Relaxed structures from a DFT study of CHCCH adsorbed on N-terminated ε-TaN(10-11)

They can include metastable forms and reference structures, such as a clean host or a free molecule. Learned potentials proposed many of the starting structures, and made any amorphous part.

A slab (C3H2N48Ta48), relaxed in rev-vdW-DF2 with the first 56 atoms held:
101
Lattice="10.7408 0 0 0 10.4199 0 0 0 25" pbc="T T F"
N 3.712 1.023 6
N 9.083 3.628 6
N 3.712 6.233 6
N 9.083 8.838 6
Ta 5.541 0 6.553
Ta 0.17 2.605 6.553
Ta 5.541 5.21 6.553
Ta 0.17 7.815 6.553
Ta 2.224 0 6.961
N 7.594 0.559 6.961
Ta 7.594 2.605 6.961
N 2.224 3.164 6.961
Ta 2.224 5.21 6.961
N 7.594 5.769 6.961
Ta 7.594 7.815 6.961
N 2.224 8.374 6.961
Ta 9.648 0 7.369
Ta 4.277 2.605 7.369
Ta 9.648 5.21 7.369
Ta 4.277 7.815 7.369
N 0.735 1.023 7.922
N 6.106 3.628 7.922
N 0.735 6.233 7.922
N 6.106 8.838 7.922
N 5.292 1.023 8.447
N 10.662 3.628 8.447
N 5.292 6.233 8.447
N 10.662 8.838 8.447
Ta 7.12 0 9
Ta 1.75 2.605 9
Ta 7.12 5.21 9
Ta 1.75 7.815 9
Ta 3.803 0 9.408
N 9.174 0.559 9.408
Ta 9.174 2.605 9.408
N 3.803 3.164 9.408
Ta 3.803 5.21 9.408
N 9.174 5.769 9.408
Ta 9.174 7.815 9.408
N 3.803 8.374 9.408
Ta 0.486 0 9.816
Ta 5.857 2.605 9.816
Ta 0.486 5.21 9.816
Ta 5.857 7.815 9.816
N 2.315 1.023 10.369
N 7.685 3.628 10.369
N 2.315 6.233 10.369
N 7.685 8.838 10.369
N 6.872 1.023 10.894
N 1.501 3.628 10.894
N 6.872 6.233 10.894
N 1.501 8.838 10.894
Ta 8.7 0 11.447
Ta 3.33 2.605 11.447
Ta 8.7 5.21 11.447
Ta 3.33 7.815 11.447
N 0.017 5.779 11.824
Ta 5.388 10.412 11.843
N 0.009 0.539 11.87
Ta 0.031 2.579 11.861
N 5.384 3.17 11.861
Ta 5.385 5.21 11.852
Ta 0.005 7.818 11.865
N 5.383 8.373 11.855
Ta 7.444 2.602 12.275
Ta 2.076 5.204 12.261
Ta 7.438 7.83 12.273
Ta 2.065 10.413 12.262
N 3.901 1.024 12.788
N 9.296 3.616 12.792
N 3.908 6.236 12.797
N 9.243 8.848 12.818
N 3.037 3.587 13.347
N 8.415 6.208 13.295
N 3.042 8.819 13.336
N 8.411 0.995 13.382
Ta 4.969 2.651 13.932
Ta 10.361 5.207 13.857
Ta 4.986 7.829 13.947
Ta 10.339 10.381 13.948
Ta 6.831 0.004 14.254
N 1.622 0.569 14.313
Ta 1.496 2.578 14.284
N 7.011 3.229 14.329
N 1.641 5.801 14.319
Ta 1.489 7.811 14.262
N 6.973 8.429 14.286
Ta 6.923 5.252 14.399
Ta 3.714 0.052 14.588
Ta 9.06 2.674 14.627
Ta 3.74 5.251 14.604
Ta 9.044 7.659 14.691
N 5.36 0.997 15.154
N 5.323 6.227 15.201
N 10.719 8.715 15.166
N 0.067 3.636 15.274
C 9.176 5.302 15.728
C 8.158 6.213 16.093
C 9.82 4.098 16.254
H 7.636 6.228 17.058
H 10.031 3.905 17.314

A slab (C3H2N48Ta48), relaxed in rev-vdW-DF2 with the first 56 atoms held:
101
Lattice="10.7408 0 0 0 10.4199 0 0 0 25" pbc="T T F"
N 3.712 1.023 6
N 9.083 3.628 6
N 3.712 6.233 6
N 9.083 8.838 6
Ta 5.541 0 6.553
Ta 0.17 2.605 6.553
Ta 5.541 5.21 6.553
Ta 0.17 7.815 6.553
Ta 2.224 0 6.961
N 7.594 0.559 6.961
Ta 7.594 2.605 6.961
N 2.224 3.164 6.961
Ta 2.224 5.21 6.961
N 7.594 5.769 6.961
Ta 7.594 7.815 6.961
N 2.224 8.374 6.961
Ta 9.648 0 7.369
Ta 4.277 2.605 7.369
Ta 9.648 5.21 7.369
Ta 4.277 7.815 7.369
N 0.735 1.023 7.922
N 6.106 3.628 7.922
N 0.735 6.233 7.922
N 6.106 8.838 7.922
N 5.292 1.023 8.447
N 10.662 3.628 8.447
N 5.292 6.233 8.447
N 10.662 8.838 8.447
Ta 7.12 0 9
Ta 1.75 2.605 9
Ta 7.12 5.21 9
Ta 1.75 7.815 9
Ta 3.803 0 9.408
N 9.174 0.559 9.408
Ta 9.174 2.605 9.408
N 3.803 3.164 9.408
Ta 3.803 5.21 9.408
N 9.174 5.769 9.408
Ta 9.174 7.815 9.408
N 3.803 8.374 9.408
Ta 0.486 0 9.816
Ta 5.857 2.605 9.816
Ta 0.486 5.21 9.816
Ta 5.857 7.815 9.816
N 2.315 1.023 10.369
N 7.685 3.628 10.369
N 2.315 6.233 10.369
N 7.685 8.838 10.369
N 6.872 1.023 10.894
N 1.501 3.628 10.894
N 6.872 6.233 10.894
N 1.501 8.838 10.894
Ta 8.7 0 11.447
Ta 3.33 2.605 11.447
Ta 8.7 5.21 11.447
Ta 3.33 7.815 11.447
N 0.011 0.55 11.849
Ta 0.021 2.588 11.84
N 5.386 3.16 11.848
Ta 5.382 5.201 11.837
N -0.001 5.761 11.876
Ta 0.015 7.805 11.864
N 5.388 8.366 11.861
Ta 5.392 10.409 11.851
Ta 7.453 2.598 12.259
Ta 2.053 5.211 12.273
Ta 7.446 7.825 12.271
Ta 2.068 10.409 12.257
N 3.898 1.017 12.792
N 9.287 3.62 12.818
N 3.908 6.228 12.796
N 9.265 8.856 12.777
N 3.051 3.615 13.324
N 3.055 8.812 13.323
N 8.435 1.013 13.392
N 8.402 6.217 13.358
Ta 4.963 2.624 13.917
Ta 4.993 7.824 13.94
Ta 10.351 10.389 13.918
Ta 10.322 5.183 13.973
Ta 1.53 2.542 14.221
N 6.936 3.175 14.226
Ta 6.852 0.015 14.267
N 1.631 0.523 14.317
Ta 6.885 5.173 14.319
N 1.62 5.81 14.319
Ta 1.51 7.821 14.26
N 6.999 8.43 14.316
Ta 3.724 0.017 14.592
Ta 3.728 5.251 14.6
Ta 9.029 2.671 14.729
Ta 9.037 7.81 14.672
N 0.108 3.507 15.085
N 0.002 8.764 15.141
N 5.355 0.982 15.157
N 5.367 6.173 15.17
C 8.662 4.852 15.82
C 9.349 6.121 15.934
C 8.434 3.724 16.535
H 9.983 6.227 16.831
H 8.337 3.651 17.623

A slab (C3H2N48Ta48), relaxed in rev-vdW-DF2 with the first 56 atoms held:
101
Lattice="10.7408 0 0 0 10.4199 0 0 0 25" pbc="T T F"
N 3.712 1.023 6
N 9.083 3.628 6
N 3.712 6.233 6
N 9.083 8.838 6
Ta 5.541 0 6.553
Ta 0.17 2.605 6.553
Ta 5.541 5.21 6.553
Ta 0.17 7.815 6.553
Ta 2.224 0 6.961
N 7.594 0.559 6.961
Ta 7.594 2.605 6.961
N 2.224 3.164 6.961
Ta 2.224 5.21 6.961
N 7.594 5.769 6.961
Ta 7.594 7.815 6.961
N 2.224 8.374 6.961
Ta 9.648 0 7.369
Ta 4.277 2.605 7.369
Ta 9.648 5.21 7.369
Ta 4.277 7.815 7.369
N 0.735 1.023 7.922
N 6.106 3.628 7.922
N 0.735 6.233 7.922
N 6.106 8.838 7.922
N 5.292 1.023 8.447
N 10.662 3.628 8.447
N 5.292 6.233 8.447
N 10.662 8.838 8.447
Ta 7.12 0 9
Ta 1.75 2.605 9
Ta 7.12 5.21 9
Ta 1.75 7.815 9
Ta 3.803 0 9.408
N 9.174 0.559 9.408
Ta 9.174 2.605 9.408
N 3.803 3.164 9.408
Ta 3.803 5.21 9.408
N 9.174 5.769 9.408
Ta 9.174 7.815 9.408
N 3.803 8.374 9.408
Ta 0.486 0 9.816
Ta 5.857 2.605 9.816
Ta 0.486 5.21 9.816
Ta 5.857 7.815 9.816
N 2.315 1.023 10.369
N 7.685 3.628 10.369
N 2.315 6.233 10.369
N 7.685 8.838 10.369
N 6.872 1.023 10.894
N 1.501 3.628 10.894
N 6.872 6.233 10.894
N 1.501 8.838 10.894
Ta 8.7 0 11.447
Ta 3.33 2.605 11.447
Ta 8.7 5.21 11.447
Ta 3.33 7.815 11.447
Ta 0.019 7.803 11.847
N 0.005 0.558 11.855
Ta 0.023 2.598 11.856
N 5.382 3.151 11.862
Ta 5.385 5.196 11.864
N 0.012 5.763 11.858
N 5.385 8.37 11.852
Ta 5.399 10.408 11.858
Ta 2.057 10.417 12.245
Ta 7.431 2.602 12.283
Ta 2.064 5.221 12.269
Ta 7.444 7.811 12.255
N 3.904 1.031 12.788
N 9.291 3.621 12.808
N 3.888 6.248 12.777
N 9.27 8.837 12.786
N 3.039 3.597 13.328
N 8.422 6.211 13.332
N 8.396 0.994 13.359
N 3.049 8.807 13.354
Ta 10.328 0.025 13.922
Ta 10.378 5.214 13.945
Ta 4.989 7.817 13.919
Ta 4.969 2.638 13.98
N 1.604 0.513 14.301
N 7.01 3.216 14.33
Ta 6.872 5.222 14.262
N 1.614 5.836 14.305
Ta 1.464 7.832 14.258
N 7.01 8.403 14.305
Ta 6.849 10.398 14.298
Ta 1.619 2.571 14.461
Ta 3.65 0.041 14.574
Ta 9.134 2.637 14.609
Ta 3.689 5.203 14.625
Ta 9.089 7.846 14.586
N 5.375 6.189 15.139
N 0.032 3.57 15.192
N 10.717 8.803 15.161
N 5.528 1.042 15.399
C 3.506 2.079 15.724
C 3.704 3.477 15.879
C 4.393 1.02 16.304
H 4.143 3.784 16.852
H 4.508 0.75 17.356

A slab (C3H2N48Ta48), relaxed in rev-vdW-DF2 with the first 56 atoms held:
101
Lattice="10.7408 0 0 0 10.4199 0 0 0 25" pbc="T T F"
N 3.712 1.023 6
N 9.083 3.628 6
N 3.712 6.233 6
N 9.083 8.838 6
Ta 5.541 0 6.553
Ta 0.17 2.605 6.553
Ta 5.541 5.21 6.553
Ta 0.17 7.815 6.553
Ta 2.224 0 6.961
N 7.594 0.559 6.961
Ta 7.594 2.605 6.961
N 2.224 3.164 6.961
Ta 2.224 5.21 6.961
N 7.594 5.769 6.961
Ta 7.594 7.815 6.961
N 2.224 8.374 6.961
Ta 9.648 0 7.369
Ta 4.277 2.605 7.369
Ta 9.648 5.21 7.369
Ta 4.277 7.815 7.369
N 0.735 1.023 7.922
N 6.106 3.628 7.922
N 0.735 6.233 7.922
N 6.106 8.838 7.922
N 5.292 1.023 8.447
N 10.662 3.628 8.447
N 5.292 6.233 8.447
N 10.662 8.838 8.447
Ta 7.12 0 9
Ta 1.75 2.605 9
Ta 7.12 5.21 9
Ta 1.75 7.815 9
Ta 3.803 0 9.408
N 9.174 0.559 9.408
Ta 9.174 2.605 9.408
N 3.803 3.164 9.408
Ta 3.803 5.21 9.408
N 9.174 5.769 9.408
Ta 9.174 7.815 9.408
N 3.803 8.374 9.408
Ta 0.486 0 9.816
Ta 5.857 2.605 9.816
Ta 0.486 5.21 9.816
Ta 5.857 7.815 9.816
N 2.315 1.023 10.369
N 7.685 3.628 10.369
N 2.315 6.233 10.369
N 7.685 8.838 10.369
N 6.872 1.023 10.894
N 1.501 3.628 10.894
N 6.872 6.233 10.894
N 1.501 8.838 10.894
Ta 8.7 0 11.447
Ta 3.33 2.605 11.447
Ta 8.7 5.21 11.447
Ta 3.33 7.815 11.447
N 0.015 0.556 11.848
Ta 0.012 2.596 11.837
N 5.381 8.365 11.849
Ta 5.392 10.403 11.84
N 5.369 3.156 11.876
Ta 5.386 5.2 11.864
N 0.018 5.761 11.861
Ta 0.022 7.804 11.851
Ta 7.423 2.606 12.273
Ta 2.076 5.22 12.271
Ta 7.438 7.804 12.257
Ta 2.083 10.413 12.259
N 3.917 1.015 12.818
N 9.278 3.623 12.796
N 3.895 6.251 12.777
N 9.268 8.832 12.792
N 8.421 1.01 13.325
N 8.425 6.207 13.323
N 3.032 3.612 13.358
N 3.065 8.828 13.392
Ta 10.334 0.019 13.917
Ta 10.364 5.219 13.94
Ta 4.981 7.784 13.918
Ta 4.952 2.578 13.973
N 1.565 0.57 14.226
Ta 6.901 10.356 14.221
Ta 1.515 2.567 14.32
N 6.99 3.206 14.319
Ta 6.88 5.216 14.26
N 1.629 5.826 14.316
Ta 1.481 7.83 14.267
N 7.001 8.338 14.317
Ta 9.098 2.646 14.6
Ta 9.095 7.832 14.591
Ta 3.659 0.066 14.729
Ta 3.667 5.205 14.671
N 5.479 0.902 15.084
N 5.372 6.16 15.141
N 10.738 3.568 15.169
N 10.726 8.797 15.157
C 3.292 2.247 15.819
C 3.979 3.517 15.933
C 3.067 1.119 16.536
H 4.615 3.623 16.829
H 2.974 1.047 17.624
